Relaxed crystal structures

AuCN (P6mm), relaxed in r2SCAN:
{"group": "P6mm", "cell": {"a": 3.442, "c": 5.072}, "sites": [["Au", "1a", 0, 0, 0], ["C", "1a", 0, 0, 0.3801], ["N", "1a", 0, 0, 0.6079]]}

CuAu(CN)2 (Immm), relaxed in r2SCAN:
{"group": "Immm", "cell": {"a": 3.419, "b": 5.689, "c": 9.845}, "sites": [["Au", "2a", 0, 0, 0], ["Cu", "2c", 0, 0, 0.5], ["C", "4i", 0, 0, 0.2], ["N", "4i", 0, 0, 0.3175]]}

MgAu(CN)3 (P21/m), relaxed in r2SCAN:
{"group": "P2_1/m", "cell": {"a": 6.117, "b": 3.4, "c": 12.774, "beta": 99.67}, "sites": [["Mg", "2e", 0.9518, 0.25, 0.1517], ["Au", "2e", 0.7259, 0.25, 0.5094], ["N", "2e", 0.7458, 0.25, 0.2667], ["C", "2e", 0.7179, 0.25, 0.354], ["C", "2e", 0.7904, 0.25, 0.6658], ["N", "2e", 0.86, 0.25, 0.7563], ["C", "2e", 0.1933, 0.25, 0.0322], ["N", "2e", 0.2184, 0.25, 0.9436]]}

NiAu(CN)3 (P21/m), relaxed in r2SCAN:
{"group": "P2_1/m", "cell": {"a": 6.156, "b": 3.291, "c": 12.373, "beta": 96.33}, "sites": [["Ni", "2e", 0.9842, 0.25, 0.1506], ["Au", "2e", 0.725, 0.25, 0.5111], ["N", "2e", 0.7843, 0.25, 0.2639], ["C", "2e", 0.7383, 0.25, 0.352], ["C", "2e", 0.7758, 0.25, 0.6708], ["N", "2e", 0.8452, 0.25, 0.7626], ["C", "2e", 0.177, 0.25, 0.0316], ["N", "2e", 0.1979, 0.25, 0.9387]]}

AuRh(CN)2 (Cmmm), relaxed in r2SCAN:
{"group": "Cmmm", "cell": {"a": 2.946, "b": 5.957, "c": 9.244}, "sites": [["Au", "2a", 0, 0, 0], ["Rh", "2c", 0.5, 0, 0.5], ["C", "4k", 0, 0, 0.2124], ["N", "4k", 0, 0, 0.3398]]}

NiAu(CN)3 (C2/m), relaxed in r2SCAN:
{"group": "I2/m", "cell": {"a": 12.042, "b": 3.272, "c": 12.385, "beta": 89.79}, "sites": [["Ni", "4i", 0.2519, 0, 0.4033], ["Au", "4i", 0.3905, 0, 0.7756], ["N", "4i", 0.3524, 0, 0.527], ["C", "4i", 0.3798, 0, 0.6163], ["C", "4i", 0.3703, 0, 0.9325], ["N", "4i", 0.3366, 0, 0.0212], ["C", "4i", 0.1582, 0, 0.2706], ["N", "4i", 0.154, 0, 0.1761]]}

FeAu(CN)3 (P-1), relaxed in r2SCAN:
{"group": "P-1", "cell": {"a": 3.472, "b": 7.462, "c": 10.073, "alpha": 85.37, "beta": 84.03, "gamma": 85.91}, "sites": [["Fe", "2i", 0.2024, 0.1114, 0.3478], ["Au", "2i", 0.335, 0.3425, 0.878], ["C", "2i", 0.1915, 0.0995, 0.5329], ["C", "2i", 0.2448, 0.1917, 0.0465], ["C", "2i", 0.4659, 0.5299, 0.7354], ["N", "2i", 0.2165, 0.1301, 0.1561], ["N", "2i", 0.2282, 0.0661, 0.6496], ["N", "2i", 0.4348, 0.3394, 0.3253]]}

AuRu(CN)3 (C2/m), relaxed in r2SCAN:
{"group": "I2/m", "cell": {"a": 12.462, "b": 3.231, "c": 12.422, "beta": 104.72}, "sites": [["Ru", "4i", 0.252, 0.5, 0.3934], ["Au", "4i", 0.3922, 0, 0.7573], ["N", "4i", 0.344, 0, 0.4997], ["C", "4i", 0.3778, 0, 0.597], ["C", "4i", 0.3749, 0, 0.911], ["N", "4i", 0.3468, 0, -0.0071], ["C", "4i", 0.1726, 0, 0.2163], ["N", "4i", 0.1547, 0, 0.3088]]}

MgAu(CN)3 (C2/m), relaxed in r2SCAN:
{"group": "I2/m", "cell": {"a": 12.046, "b": 3.382, "c": 12.844, "beta": 92.14}, "sites": [["Mg", "4i", 0.2625, 0, 0.4092], ["Au", "4i", 0.3868, 0, 0.7863], ["N", "4i", 0.3633, 0, 0.5436], ["C", "4i", 0.3828, 0, 0.6324], ["C", "4i", 0.3659, 0, 0.9371], ["N", "4i", 0.3357, 0, 0.0222], ["C", "4i", 0.1502, 0, 0.2588], ["N", "4i", 0.1497, 0, 0.1678]]}
